Relaxed structures: Sb(0001) on SnO2(100) (rutile structure)

The metal film is strained to fit the substrate, and the learned potential PET-MAD placed it. DFT then relaxed the substrate's upper half and the film's two nearest planes, with the rest of the film rigid.

The substrate's slab alone (64 O and 32 Sn atoms), relaxed in r2SCAN+rVV10:
96
Lattice="-4.746 6.3949 0 -14.2379 -6.3949 0 0 0 31.9823" pbc="T T F"
O -13.566 -4.796 5.5
O -13.566 -1.598 5.5
O -8.82 -1.598 5.5
O -4.074 -1.598 5.5
O -13.566 1.599 5.5
O -8.82 1.599 5.5
O -4.075 1.599 5.5
O -4.074 4.796 5.5
Sn -14.175 -3.197 6.531
Sn -9.429 -3.197 6.531
Sn -18.921 0 6.531
Sn -14.175 0 6.531
Sn -9.429 0 6.531
Sn -4.683 0 6.531
Sn -9.429 3.198 6.531
Sn -4.683 3.198 6.531
O -15.283 -4.796 7.392
O -15.283 -1.598 7.392
O -10.537 -1.598 7.392
O -5.791 -1.599 7.392
O -15.283 1.599 7.392
O -10.537 1.599 7.392
O -5.791 1.599 7.392
O -5.791 4.796 7.392
O -12.835 -3.197 8.046
O -8.089 -3.197 8.046
O -17.581 0 8.046
O -12.835 0 8.046
O -8.089 0 8.046
O -3.343 0 8.046
O -8.089 3.197 8.046
O -3.343 3.197 8.046
Sn -11.866 -4.796 8.936
Sn -16.612 -1.599 8.936
Sn -11.866 -1.599 8.936
Sn -7.12 -1.599 8.936
Sn -11.866 1.599 8.936
Sn -7.12 1.599 8.936
Sn -2.374 1.599 8.936
Sn -7.12 4.796 8.936
O -15.689 -3.197 9.857
O -10.943 -3.197 9.857
O -15.689 0 9.857
O -10.943 0 9.857
O -6.197 0 9.857
O -1.451 0 9.857
O -10.943 3.197 9.857
O -6.197 3.197 9.857
O -13.316 -4.796 10.387
O -13.316 -1.599 10.387
O -8.57 -1.599 10.387
O -3.824 -1.599 10.387
O -13.316 1.599 10.387
O -8.57 1.599 10.387
O -3.824 1.599 10.387
O -3.824 4.796 10.387
Sn -14.239 -3.197 11.308
Sn -9.493 -3.197 11.308
Sn -14.239 0 11.308
Sn -9.493 0 11.308
Sn -4.747 0 11.308
Sn -0.001 0 11.308
Sn -9.493 3.197 11.308
Sn -4.747 3.197 11.308
O -15.208 -4.796 12.197
O -15.208 -1.599 12.197
O -10.462 -1.599 12.197
O -5.716 -1.599 12.197
O -15.208 1.599 12.197
O -10.462 1.599 12.197
O -5.716 1.599 12.197
O -5.716 4.796 12.197
O -12.91 -3.197 12.85
O -8.164 -3.197 12.85
O -17.656 0 12.85
O -12.91 0 12.85
O -8.164 0 12.85
O -3.418 0 12.85
O -8.164 3.197 12.85
O -3.418 3.197 12.85
Sn -11.802 -4.796 13.711
Sn -16.548 -1.599 13.711
Sn -11.802 -1.599 13.711
Sn -7.056 -1.599 13.711
Sn -11.802 1.599 13.711
Sn -7.056 1.599 13.711
Sn -2.31 1.599 13.711
Sn -7.056 4.796 13.711
O -15.941 -3.198 14.743
O -11.195 -3.198 14.743
O -15.941 0 14.743
O -11.195 0 14.743
O -6.449 0 14.743
O -1.703 0 14.743
O -11.195 3.197 14.743
O -6.449 3.197 14.743

The strained film alone (42 Sb atoms), relaxed in r2SCAN+rVV10:
42
Lattice="-4.746 6.3949 0 -14.2379 -6.3949 0 0 0 31.9823" pbc="T T F"
Sb -12.349 -5.21 17.049
Sb -16.417 -3.383 17.049
Sb -8.959 -2.47 17.049
Sb -13.027 -0.643 17.049
Sb -5.569 0.271 17.049
Sb -9.637 2.098 17.049
Sb -6.247 4.839 17.049
Sb -14.864 -5.521 18.501
Sb -11.474 -2.781 18.501
Sb -15.542 -0.954 18.501
Sb -8.084 -0.04 18.501
Sb -12.152 1.787 18.501
Sb -4.694 2.701 18.501
Sb -8.762 4.528 18.501
Sb -14.081 -3.022 20.734
Sb -6.623 -2.109 20.734
Sb -10.691 -0.282 20.734
Sb -3.233 0.632 20.734
Sb -14.759 1.546 20.734
Sb -7.301 2.459 20.734
Sb -3.911 5.2 20.734
Sb -12.499 -5.154 22.244
Sb -9.109 -2.413 22.244
Sb -13.177 -0.586 22.244
Sb -5.719 0.328 22.244
Sb -9.787 2.155 22.244
Sb -2.329 3.068 22.244
Sb -6.397 4.895 22.244
Sb -11.595 -2.718 24.515
Sb -4.137 -1.804 24.515
Sb -15.663 -0.89 24.515
Sb -8.205 0.023 24.515
Sb -0.747 0.937 24.515
Sb -12.273 1.85 24.515
Sb -4.815 2.764 24.515
Sb -14.081 -3.022 26.026
Sb -6.623 -2.109 26.026
Sb -10.691 -0.282 26.026
Sb -3.233 0.632 26.026
Sb -14.759 1.546 26.026
Sb -7.301 2.459 26.026
Sb -3.911 5.2 26.026
